Relaxed surfaces of N3Hf4In2 (P-3m1)

Miller indices refer to the conventional cell with roughly a = 3.2 Å, c = 15.3 Å. A slab's termination, or an adsorbate's site, needn't be the most stable one. Unless it was free, the lattice is the bulk crystal's, which may come from another functional.

A (0001) slab (4 Hf, 2 In and 3 N atoms), relaxed in r2SCAN with the first 3 atoms held:
9
Lattice="3.2207 0 0 -1.6104 2.7892 0 0 0 27.6819" pbc="T T F"
Hf 1.61 0.93 12.492
N 0 0 13.841
Hf 0 1.859 15.19
In 1.61 0.93 7.461
Hf 0 0 9.975
N 0 1.859 11.266
N 1.61 0.93 16.416
Hf 0 0 17.707
In 0 1.859 20.221
